Relaxed surfaces of Pd3Te4 (P-3m1)

Miller indices refer to the conventional cell with roughly a = 4.1 Å, c = 10.9 Å. A slab's termination, or an adsorbate's site, needn't be the most stable one. Unless it was free, the lattice is the bulk crystal's, which may come from another functional.

A (0001) slab (Pd3Te4), relaxed in r2SCAN+rVV10:
7
Lattice="4.1142 0 0 -2.0571 3.563 0 0 0 22.7717" pbc="T T F"
Te 0 2.375 7.17
Pd 0 0 8.477
Te 2.057 1.188 9.897
Pd 0 0 11.386
Te 0 2.375 12.875
Pd 0 0 14.294
Te 2.057 1.188 15.602
